Relaxed structures from a DFT study of a neutral C atom on Si's site in H-covered Si(001)-2×1, strained by −3.0% in its plane

They can include metastable forms and reference structures, such as a clean host or a free molecule. Learned potentials proposed many of the starting structures, and made any amorphous part.

A slab (CH48Si223), relaxed in r2SCAN+rVV10 with the first 64 atoms held:
272
Lattice="14.9135 0 0 0 14.9135 0 0 0 32.5" pbc="T T F"
H 1.111 1.864 6
H 2.618 1.864 6
H 4.839 1.864 6
H 6.346 1.864 6
H 8.568 1.864 6
H 10.074 1.864 6
H 12.296 1.864 6
H 13.803 1.864 6
H 1.111 5.593 6
H 2.618 5.593 6
H 4.839 5.593 6
H 6.346 5.593 6
H 8.568 5.593 6
H 10.074 5.593 6
H 12.296 5.593 6
H 13.803 5.593 6
H 1.111 9.321 6
H 2.618 9.321 6
H 4.839 9.321 6
H 6.346 9.321 6
H 8.568 9.321 6
H 10.074 9.321 6
H 12.296 9.321 6
H 13.803 9.321 6
H 1.111 13.049 6
H 2.618 13.049 6
H 4.839 13.049 6
H 6.346 13.049 6
H 8.568 13.049 6
H 10.074 13.049 6
H 12.296 13.049 6
H 13.803 13.049 6
Si 0 1.864 6.993
Si 3.728 1.864 6.993
Si 7.457 1.864 6.993
Si 11.185 1.864 6.993
Si 0 5.593 6.993
Si 3.728 5.593 6.993
Si 7.457 5.593 6.993
Si 11.185 5.593 6.993
Si 0 9.321 6.993
Si 3.728 9.321 6.993
Si 7.457 9.321 6.993
Si 11.185 9.321 6.993
Si 0 13.049 6.993
Si 3.728 13.049 6.993
Si 7.457 13.049 6.993
Si 11.185 13.049 6.993
Si 0 0 8.38
Si 3.728 0 8.38
Si 7.457 0 8.38
Si 11.185 0 8.38
Si 0 3.728 8.38
Si 3.728 3.728 8.38
Si 7.457 3.728 8.38
Si 11.185 3.728 8.38
Si 0 7.457 8.38
Si 3.728 7.457 8.38
Si 7.457 7.457 8.38
Si 11.185 7.457 8.38
Si 0 11.185 8.38
Si 3.728 11.185 8.38
Si 7.457 11.185 8.38
Si 11.185 11.185 8.38
Si 5.593 0 9.77
Si 9.321 -0.001 9.765
Si 13.049 0 9.77
Si 1.864 3.728 9.766
Si 5.593 3.728 9.77
Si 9.321 3.728 9.764
Si 13.049 3.728 9.77
Si 1.864 7.458 9.766
Si 5.593 7.457 9.77
Si 9.321 7.457 9.764
Si 13.049 7.457 9.77
Si 1.864 11.19 9.768
Si 5.593 11.185 9.77
Si 9.321 11.186 9.765
Si 13.049 11.185 9.77
Si 1.864 14.909 9.768
Si 9.321 1.863 11.149
Si 9.321 5.593 11.149
Si 9.321 9.322 11.149
Si 1.864 1.861 11.15
Si 5.594 1.864 11.16
Si 13.048 1.864 11.16
Si 1.864 5.593 11.152
Si 5.593 5.593 11.16
Si 13.049 5.593 11.16
Si 1.864 9.324 11.15
Si 5.594 9.322 11.16
Si 13.048 9.321 11.16
Si 1.864 13.049 11.166
Si 5.594 13.049 11.161
Si 9.321 13.049 11.153
Si 13.048 13.049 11.161
Si 0.005 1.861 12.542
Si 3.724 1.861 12.542
Si 7.464 1.863 12.543
Si 11.178 1.864 12.543
Si 0.004 5.592 12.545
Si 3.724 5.593 12.544
Si 7.464 5.592 12.544
Si 11.178 5.593 12.543
Si 0.005 9.324 12.543
Si 3.724 9.324 12.542
Si 7.464 9.321 12.544
Si 11.178 9.322 12.543
Si 7.463 13.049 12.547
Si 11.18 13.05 12.547
Si 3.732 13.05 12.554
Si 14.91 13.049 12.554
Si -0.001 0.003 13.942
Si 3.729 0.004 13.942
Si 7.468 0.001 13.935
Si 11.174 0.002 13.935
Si 0.009 3.724 13.929
Si 3.72 3.725 13.929
Si 7.469 3.727 13.932
Si 11.173 3.728 13.932
Si 0.009 7.46 13.93
Si 3.72 7.461 13.929
Si 7.469 7.457 13.932
Si 11.173 7.458 13.931
Si -0.001 11.181 13.942
Si 3.729 11.182 13.942
Si 7.468 11.184 13.935
Si 11.174 11.184 13.935
Si 5.605 0.011 15.319
Si 9.321 0 15.345
Si 13.037 0.011 15.319
Si 1.864 3.725 15.334
Si 5.594 3.725 15.299
Si 9.321 3.729 15.343
Si 13.048 3.725 15.299
Si 1.864 7.46 15.334
Si 5.594 7.461 15.299
Si 9.321 7.456 15.343
Si 13.048 7.461 15.299
Si 1.864 11.19 15.334
Si 5.605 11.174 15.319
Si 9.321 11.185 15.345
Si 13.037 11.174 15.319
Si 1.864 14.908 15.334
Si 1.864 1.856 16.724
Si 5.615 1.88 16.707
Si 9.321 1.865 16.741
Si 13.028 1.881 16.707
Si 1.864 5.593 16.723
Si 5.589 5.593 16.669
Si 9.321 5.593 16.741
Si 13.053 5.593 16.669
Si 1.864 9.329 16.724
Si 5.615 9.305 16.708
Si 9.321 9.321 16.741
Si 13.028 9.305 16.708
Si 1.864 13.049 16.737
Si 5.6 13.049 16.687
Si 9.321 13.049 16.742
Si 13.042 13.049 16.687
Si 3.754 1.857 18.088
Si 7.457 1.89 18.136
Si 11.185 1.889 18.136
Si 14.889 1.858 18.088
Si 3.754 5.592 18.083
Si 7.417 5.593 18.089
Si 11.225 5.592 18.089
Si 14.888 5.593 18.083
Si 3.754 9.328 18.088
Si 7.457 9.296 18.136
Si 11.185 9.295 18.137
Si 14.889 9.328 18.088
Si 3.76 13.049 18.096
Si 7.433 13.049 18.108
Si 11.209 13.049 18.108
Si 14.882 13.05 18.095
Si 7.418 0.005 19.495
Si 11.225 0.005 19.495
Si 14.867 -0.001 19.484
Si 3.76 3.724 19.463
Si 14.882 3.724 19.463
Si 7.458 3.771 19.529
Si 11.184 3.77 19.529
Si 7.459 7.415 19.53
Si 11.184 7.414 19.53
Si 3.76 7.461 19.463
Si 14.882 7.462 19.463
Si 3.775 11.187 19.484
Si 7.418 11.181 19.495
Si 11.225 11.18 19.495
Si 14.867 11.187 19.484
Si 3.775 14.912 19.484
Si 9.321 0.046 20.802
Si 1.864 3.733 20.783
Si 1.864 7.453 20.783
Si 9.321 11.139 20.802
Si 1.864 11.187 20.783
Si 1.864 14.912 20.783
Si 5.581 3.718 20.917
Si 13.062 3.718 20.917
Si 9.321 3.988 20.931
Si 9.321 7.198 20.931
Si 5.581 7.467 20.917
Si 13.062 7.467 20.917
Si 5.592 0 20.961
Si 13.05 0 20.961
Si 5.592 11.186 20.961
Si 13.05 11.186 20.961
C 9.322 5.592 22.026
Si 1.864 1.865 22.136
Si 9.321 1.966 22.139
Si 9.321 9.219 22.139
Si 1.864 9.321 22.136
Si 1.864 13.05 22.144
Si 9.321 13.049 22.149
Si 1.865 5.593 22.151
Si 5.65 5.593 22.293
Si 12.993 5.593 22.293
Si 5.59 1.873 22.366
Si 13.053 1.872 22.366
Si 5.59 9.313 22.366
Si 13.053 9.313 22.366
Si 5.595 13.05 22.383
Si 13.048 13.049 22.383
Si 7.805 5.594 23.262
Si 10.838 5.594 23.262
Si 0.094 1.867 23.648
Si 3.634 1.867 23.648
Si 7.544 1.874 23.647
Si 11.098 1.874 23.647
Si 0.037 5.593 23.64
Si 3.692 5.593 23.64
Si 0.094 9.318 23.648
Si 3.634 9.319 23.647
Si 7.544 9.312 23.648
Si 11.098 9.312 23.647
Si 0.094 13.049 23.657
Si 3.635 13.05 23.656
Si 7.551 13.049 23.665
Si 11.091 13.049 23.665
Si 8.138 3.819 24.75
Si 10.505 3.819 24.75
Si 8.138 7.368 24.751
Si 10.505 7.368 24.751
Si 0.668 0.004 24.917
Si 3.061 0.005 24.917
Si 8.125 0.013 24.92
Si 10.517 0.013 24.92
Si 0.665 3.74 24.903
Si 3.064 3.74 24.903
Si 0.665 7.445 24.903
Si 3.064 7.446 24.903
Si 0.668 11.181 24.917
Si 3.061 11.181 24.917
Si 8.125 11.173 24.92
Si 10.517 11.172 24.921
H 7.487 4.099 26.062
H 11.157 4.099 26.062
H 7.487 7.088 26.063
H 11.157 7.088 26.063
H 0.086 0.008 26.292
H 3.643 0.009 26.291
H 7.545 0.017 26.295
H 11.098 0.018 26.295
H 0.099 3.731 26.284
H 3.631 3.732 26.284
H 0.099 7.454 26.284
H 3.631 7.455 26.284
H 0.087 11.177 26.292
H 3.644 11.177 26.291
H 7.545 11.167 26.295
H 11.098 11.167 26.295

A slab (CH48Si223), relaxed in r2SCAN+rVV10 with the first 64 atoms held:
272
Lattice="14.9135 0 0 0 14.9135 0 0 0 32.5" pbc="T T F"
H 1.111 1.864 6
H 2.618 1.864 6
H 4.839 1.864 6
H 6.346 1.864 6
H 8.568 1.864 6
H 10.074 1.864 6
H 12.296 1.864 6
H 13.803 1.864 6
H 1.111 5.593 6
H 2.618 5.593 6
H 4.839 5.593 6
H 6.346 5.593 6
H 8.568 5.593 6
H 10.074 5.593 6
H 12.296 5.593 6
H 13.803 5.593 6
H 1.111 9.321 6
H 2.618 9.321 6
H 4.839 9.321 6
H 6.346 9.321 6
H 8.568 9.321 6
H 10.074 9.321 6
H 12.296 9.321 6
H 13.803 9.321 6
H 1.111 13.049 6
H 2.618 13.049 6
H 4.839 13.049 6
H 6.346 13.049 6
H 8.568 13.049 6
H 10.074 13.049 6
H 12.296 13.049 6
H 13.803 13.049 6
Si 0 1.864 6.993
Si 3.728 1.864 6.993
Si 7.457 1.864 6.993
Si 11.185 1.864 6.993
Si 0 5.593 6.993
Si 3.728 5.593 6.993
Si 7.457 5.593 6.993
Si 11.185 5.593 6.993
Si 0 9.321 6.993
Si 3.728 9.321 6.993
Si 7.457 9.321 6.993
Si 11.185 9.321 6.993
Si 0 13.049 6.993
Si 3.728 13.049 6.993
Si 7.457 13.049 6.993
Si 11.185 13.049 6.993
Si 0 0 8.38
Si 3.728 0 8.38
Si 7.457 0 8.38
Si 11.185 0 8.38
Si 0 3.728 8.38
Si 3.728 3.728 8.38
Si 7.457 3.728 8.38
Si 11.185 3.728 8.38
Si 0 7.457 8.38
Si 3.728 7.457 8.38
Si 7.457 7.457 8.38
Si 11.185 7.457 8.38
Si 0 11.185 8.38
Si 3.728 11.185 8.38
Si 7.457 11.185 8.38
Si 11.185 11.185 8.38
Si 1.863 0 9.764
Si 5.593 0 9.772
Si 9.322 0 9.764
Si 13.049 0 9.781
Si 1.864 3.729 9.763
Si 5.593 3.729 9.77
Si 9.321 3.73 9.763
Si 13.049 3.73 9.771
Si 1.864 7.457 9.763
Si 5.593 7.457 9.771
Si 9.321 7.457 9.763
Si 13.049 7.457 9.772
Si 1.864 11.184 9.763
Si 5.593 11.184 9.77
Si 9.321 11.184 9.763
Si 13.049 11.184 9.771
Si 1.863 1.866 11.147
Si 9.323 1.866 11.147
Si 1.864 5.593 11.148
Si 9.321 5.593 11.148
Si 1.864 9.32 11.148
Si 9.321 9.32 11.148
Si 1.863 13.048 11.147
Si 9.323 13.048 11.147
Si 5.593 1.866 11.162
Si 13.049 1.872 11.17
Si 5.593 5.593 11.162
Si 13.049 5.593 11.164
Si 5.593 9.321 11.162
Si 13.049 9.321 11.164
Si 5.593 13.047 11.162
Si 13.049 13.041 11.17
Si 3.718 1.868 12.541
Si 7.467 1.867 12.541
Si 0.009 5.593 12.545
Si 3.72 5.594 12.543
Si 7.465 5.594 12.543
Si 11.176 5.594 12.545
Si 0.009 9.32 12.545
Si 3.72 9.32 12.543
Si 7.465 9.32 12.543
Si 11.176 9.321 12.545
Si 3.718 13.046 12.541
Si 7.467 13.046 12.541
Si 0.012 1.874 12.551
Si 11.173 1.875 12.551
Si 0.012 13.039 12.551
Si 11.173 13.039 12.551
Si 0.01 0 13.923
Si 3.713 0 13.923
Si 7.473 0 13.923
Si 11.176 0 13.923
Si 0.025 3.74 13.948
Si 3.713 3.731 13.933
Si 7.473 3.731 13.933
Si 11.161 3.741 13.948
Si 0.015 7.456 13.934
Si 3.717 7.457 13.934
Si 7.468 7.456 13.934
Si 11.171 7.457 13.934
Si 0.025 11.173 13.948
Si 3.713 11.183 13.933
Si 7.473 11.183 13.933
Si 11.16 11.174 13.948
Si 1.859 0 15.332
Si 5.593 0 15.28
Si 9.327 0 15.332
Si 13.049 0 15.29
Si 5.593 3.729 15.289
Si 13.049 3.73 15.296
Si 1.866 7.457 15.349
Si 5.593 7.457 15.299
Si 9.319 7.457 15.349
Si 13.049 7.457 15.293
Si 5.593 11.184 15.289
Si 13.049 11.183 15.296
Si 1.88 3.751 15.371
Si 9.306 3.751 15.371
Si 1.88 11.162 15.372
Si 9.306 11.162 15.371
Si 1.855 1.862 16.732
Si 5.593 1.861 16.658
Si 9.33 1.862 16.732
Si 13.049 1.863 16.671
Si 5.593 5.589 16.674
Si 13.049 5.594 16.672
Si 5.593 9.325 16.674
Si 13.049 9.32 16.672
Si 1.855 13.052 16.732
Si 5.593 13.053 16.658
Si 9.33 13.052 16.732
Si 13.049 13.051 16.671
Si 1.894 5.624 16.784
Si 9.292 5.624 16.784
Si 1.894 9.289 16.784
Si 9.291 9.29 16.784
Si 3.757 1.86 18.07
Si 7.429 1.861 18.07
Si 11.224 1.86 18.096
Si 14.875 1.86 18.096
Si 11.219 5.592 18.094
Si 14.88 5.593 18.094
Si 11.219 9.321 18.094
Si 14.88 9.321 18.094
Si 3.757 13.053 18.07
Si 7.429 13.053 18.07
Si 11.224 13.054 18.096
Si 14.875 13.054 18.096
Si 3.81 5.644 18.151
Si 7.375 5.644 18.151
Si 3.81 9.269 18.152
Si 7.375 9.27 18.152
Si 3.768 0 19.457
Si 7.417 0 19.457
Si 11.246 0 19.494
Si 14.853 0 19.494
Si 3.773 3.724 19.451
Si 7.413 3.725 19.451
Si 11.236 3.725 19.481
Si 14.862 3.725 19.481
Si 11.203 7.457 19.474
Si 14.896 7.457 19.474
Si 3.773 11.189 19.451
Si 7.413 11.189 19.451
Si 11.236 11.188 19.481
Si 14.862 11.189 19.481
Si 4.024 7.457 19.654
Si 7.161 7.457 19.654
Si 1.943 7.457 20.742
Si 9.242 7.457 20.742
Si 1.865 0 20.767
Si 9.321 0 20.767
Si 1.869 3.728 20.763
Si 9.317 3.728 20.763
Si 1.869 11.186 20.763
Si 9.317 11.186 20.763
Si 5.593 0 20.91
Si 5.593 3.803 20.905
C 5.593 7.457 20.881
Si 5.593 11.111 20.905
Si 13.049 0 20.999
Si 13.049 3.724 20.966
Si 13.049 7.457 20.962
Si 13.049 11.189 20.966
Si 1.868 1.864 22.124
Si 9.318 1.864 22.124
Si 1.851 5.606 22.1
Si 9.334 5.606 22.1
Si 5.593 5.867 22.078
Si 5.593 9.047 22.078
Si 1.851 9.307 22.1
Si 9.334 9.307 22.1
Si 1.867 13.05 22.124
Si 9.318 13.05 22.124
Si 5.593 1.896 22.316
Si 5.593 13.018 22.317
Si 13.05 1.878 22.415
Si 13.05 5.59 22.384
Si 13.049 9.324 22.384
Si 13.049 13.035 22.415
Si 3.7 5.662 23.496
Si 7.486 5.661 23.496
Si 3.699 9.253 23.496
Si 7.486 9.252 23.496
Si 3.661 1.859 23.608
Si 7.524 1.859 23.608
Si 0.108 5.598 23.639
Si 11.077 5.599 23.639
Si 0.108 9.315 23.639
Si 11.077 9.316 23.639
Si 3.661 13.055 23.608
Si 7.524 13.054 23.608
Si 0.123 1.877 23.668
Si 11.063 1.877 23.668
Si 0.123 13.037 23.669
Si 11.063 13.037 23.669
Si 3.182 3.787 24.798
Si 8.004 3.787 24.798
Si 3.091 7.457 24.838
Si 8.095 7.457 24.838
Si 3.182 11.127 24.798
Si 8.004 11.126 24.798
Si 0.707 0 24.917
Si 3.1 0 24.895
Si 8.086 0 24.895
Si 10.479 0 24.917
Si 0.777 3.757 24.888
Si 10.409 3.757 24.888
Si 0.704 7.457 24.896
Si 10.482 7.457 24.896
Si 0.777 11.157 24.888
Si 10.409 11.157 24.889
H 3.787 3.828 26.162
H 7.399 3.827 26.162
H 3.722 7.457 26.19
H 7.464 7.457 26.19
H 3.787 11.087 26.162
H 7.399 11.086 26.162
H 0.146 0 26.3
H 3.701 0 26.261
H 7.485 -0.001 26.261
H 11.04 0 26.3
H 0.264 3.773 26.29
H 10.923 3.773 26.29
H 0.147 7.457 26.28
H 11.039 7.458 26.28
H 0.263 11.14 26.29
H 10.923 11.14 26.29

A slab (CH48Si223), relaxed in r2SCAN+rVV10 with the first 64 atoms held:
272
Lattice="14.9135 0 0 0 14.9135 0 0 0 32.5" pbc="T T F"
H 1.111 1.864 6
H 2.618 1.864 6
H 4.839 1.864 6
H 6.346 1.864 6
H 8.568 1.864 6
H 10.074 1.864 6
H 12.296 1.864 6
H 13.803 1.864 6
H 1.111 5.593 6
H 2.618 5.593 6
H 4.839 5.593 6
H 6.346 5.593 6
H 8.568 5.593 6
H 10.074 5.593 6
H 12.296 5.593 6
H 13.803 5.593 6
H 1.111 9.321 6
H 2.618 9.321 6
H 4.839 9.321 6
H 6.346 9.321 6
H 8.568 9.321 6
H 10.074 9.321 6
H 12.296 9.321 6
H 13.803 9.321 6
H 1.111 13.049 6
H 2.618 13.049 6
H 4.839 13.049 6
H 6.346 13.049 6
H 8.568 13.049 6
H 10.074 13.049 6
H 12.296 13.049 6
H 13.803 13.049 6
Si 0 1.864 6.993
Si 3.728 1.864 6.993
Si 7.457 1.864 6.993
Si 11.185 1.864 6.993
Si 0 5.593 6.993
Si 3.728 5.593 6.993
Si 7.457 5.593 6.993
Si 11.185 5.593 6.993
Si 0 9.321 6.993
Si 3.728 9.321 6.993
Si 7.457 9.321 6.993
Si 11.185 9.321 6.993
Si 0 13.049 6.993
Si 3.728 13.049 6.993
Si 7.457 13.049 6.993
Si 11.185 13.049 6.993
Si 0 0 8.38
Si 3.728 0 8.38
Si 7.457 0 8.38
Si 11.185 0 8.38
Si 0 3.728 8.38
Si 3.728 3.728 8.38
Si 7.457 3.728 8.38
Si 11.185 3.728 8.38
Si 0 7.457 8.38
Si 3.728 7.457 8.38
Si 7.457 7.457 8.38
Si 11.185 7.457 8.38
Si 0 11.185 8.38
Si 3.728 11.185 8.38
Si 7.457 11.185 8.38
Si 11.185 11.185 8.38
Si 1.864 0 9.775
Si 5.592 0 9.77
Si 9.321 0 9.766
Si 13.05 0 9.77
Si 1.864 3.729 9.766
Si 5.593 3.729 9.769
Si 9.321 3.729 9.764
Si 13.049 3.729 9.769
Si 1.864 7.457 9.767
Si 5.593 7.457 9.769
Si 9.321 7.457 9.764
Si 13.049 7.457 9.769
Si 1.864 11.184 9.766
Si 5.593 11.184 9.769
Si 9.321 11.185 9.764
Si 13.049 11.184 9.769
Si 9.321 1.866 11.15
Si 9.321 5.593 11.148
Si 9.321 9.321 11.148
Si 9.321 13.047 11.15
Si 1.864 1.872 11.161
Si 5.591 1.865 11.159
Si 13.051 1.865 11.159
Si 1.864 5.592 11.154
Si 5.593 5.593 11.16
Si 13.049 5.593 11.16
Si 1.864 9.321 11.154
Si 5.593 9.32 11.16
Si 13.049 9.32 11.16
Si 1.864 13.041 11.161
Si 5.591 13.048 11.159
Si 13.051 13.048 11.159
Si 7.461 1.866 12.541
Si 11.181 1.867 12.541
Si 0.003 5.593 12.545
Si 3.725 5.593 12.545
Si 7.464 5.594 12.542
Si 11.178 5.594 12.542
Si 0.003 9.32 12.545
Si 3.725 9.321 12.545
Si 7.464 9.319 12.543
Si 11.178 9.32 12.542
Si 7.461 13.047 12.541
Si 11.181 13.048 12.541
Si 0 1.874 12.552
Si 3.729 1.875 12.552
Si 0 13.039 12.552
Si 3.729 13.04 12.552
Si 0.011 0 13.926
Si 3.718 0 13.926
Si 7.467 0 13.925
Si 11.175 0 13.925
Si 3.734 3.741 13.949
Si 7.466 3.73 13.931
Si 11.176 3.731 13.931
Si 14.909 3.74 13.949
Si 0.007 7.456 13.933
Si 3.722 7.457 13.933
Si 7.471 7.456 13.933
Si 11.171 7.457 13.932
Si 3.734 11.174 13.949
Si 7.466 11.183 13.931
Si 11.176 11.184 13.931
Si 14.908 11.173 13.949
Si 1.864 0 15.334
Si 5.591 0 15.29
Si 9.321 0 15.331
Si 13.051 0 15.29
Si 1.864 3.73 15.336
Si 9.321 3.725 15.333
Si 5.613 3.753 15.328
Si 13.029 3.753 15.328
Si 1.864 7.457 15.335
Si 5.598 7.457 15.303
Si 9.321 7.457 15.346
Si 13.044 7.457 15.303
Si 1.864 11.184 15.336
Si 5.613 11.161 15.328
Si 9.321 11.189 15.333
Si 13.029 11.161 15.328
Si 1.864 1.864 16.729
Si 5.593 1.863 16.672
Si 9.321 1.861 16.728
Si 13.049 1.863 16.672
Si 1.864 5.593 16.728
Si 5.628 5.626 16.722
Si 9.321 5.584 16.733
Si 13.014 5.626 16.722
Si 1.864 9.321 16.728
Si 5.628 9.288 16.722
Si 9.321 9.33 16.733
Si 13.014 9.288 16.722
Si 1.864 13.05 16.729
Si 5.593 13.05 16.672
Si 9.321 13.053 16.728
Si 13.049 13.05 16.672
Si 3.758 1.864 18.087
Si 7.427 1.86 18.084
Si 11.216 1.859 18.085
Si 14.884 1.865 18.087
Si 3.758 5.594 18.088
Si 14.884 5.594 18.088
Si 3.759 9.32 18.088
Si 14.884 9.32 18.088
Si 3.758 13.049 18.087
Si 14.884 13.049 18.087
Si 7.427 13.054 18.085
Si 11.216 13.054 18.085
Si 7.478 5.64 18.154
Si 11.164 5.64 18.155
Si 7.478 9.274 18.155
Si 11.164 9.274 18.155
Si 3.772 0 19.473
Si 7.412 0 19.477
Si 11.23 0 19.477
Si 14.87 0 19.473
Si 3.773 3.728 19.474
Si 7.413 3.726 19.465
Si 11.229 3.726 19.465
Si 14.869 3.729 19.474
Si 3.802 7.457 19.467
Si 14.84 7.457 19.467
Si 3.773 11.185 19.474
Si 7.413 11.188 19.465
Si 11.229 11.188 19.465
Si 14.869 11.185 19.474
Si 7.689 7.457 19.65
Si 10.953 7.457 19.65
C 9.321 7.457 20.744
Si 1.864 0 20.776
Si 9.321 0 20.777
Si 1.864 3.73 20.777
Si 9.321 3.811 20.758
Si 1.864 7.457 20.776
Si 9.321 11.102 20.758
Si 1.864 11.184 20.777
Si 5.589 0 20.945
Si 13.053 0 20.945
Si 5.594 3.732 20.941
Si 13.048 3.732 20.941
Si 5.668 7.457 20.916
Si 12.974 7.457 20.916
Si 5.594 11.182 20.941
Si 13.048 11.182 20.941
Si 9.321 5.868 21.887
Si 9.321 9.046 21.888
Si 1.864 1.864 22.133
Si 9.321 1.908 22.121
Si 1.864 5.594 22.137
Si 1.864 9.32 22.137
Si 1.864 13.049 22.134
Si 9.321 13.006 22.121
Si 5.579 5.61 22.339
Si 13.063 5.611 22.339
Si 5.579 9.303 22.339
Si 13.063 9.303 22.34
Si 5.588 1.867 22.359
Si 13.054 1.866 22.359
Si 5.589 13.048 22.359
Si 13.054 13.047 22.359
Si 7.597 5.665 23.483
Si 11.045 5.665 23.483
Si 7.597 9.249 23.484
Si 11.045 9.249 23.484
Si 0.093 1.865 23.643
Si 3.636 1.865 23.643
Si 7.546 1.868 23.629
Si 11.096 1.868 23.629
Si 0.089 5.596 23.645
Si 3.64 5.597 23.645
Si 0.089 9.317 23.645
Si 3.64 9.317 23.645
Si 0.092 13.049 23.644
Si 3.636 13.049 23.644
Si 7.546 13.045 23.629
Si 11.096 13.045 23.629
Si 8.134 3.801 24.772
Si 10.509 3.8 24.772
Si 8.133 11.113 24.772
Si 10.509 11.113 24.773
Si 0.668 0 24.908
Si 3.061 0 24.908
Si 8.126 0 24.898
Si 10.516 0 24.898
Si 0.667 3.73 24.906
Si 3.062 3.73 24.906
Si 0.668 7.457 24.913
Si 3.061 7.457 24.913
Si 8.126 7.457 24.859
Si 10.516 7.457 24.859
Si 0.667 11.183 24.906
Si 3.062 11.183 24.906
H 7.54 3.946 26.134
H 11.103 3.946 26.134
H 7.54 10.967 26.134
H 11.102 10.967 26.134
H 7.502 7.457 26.214
H 11.141 7.457 26.213
H 0.086 0 26.283
H 3.643 0 26.283
H 7.544 0 26.271
H 11.098 0 26.271
H 0.088 3.73 26.282
H 3.642 3.731 26.282
H 0.085 7.457 26.286
H 3.644 7.458 26.286
H 0.088 11.182 26.282
H 3.642 11.183 26.281
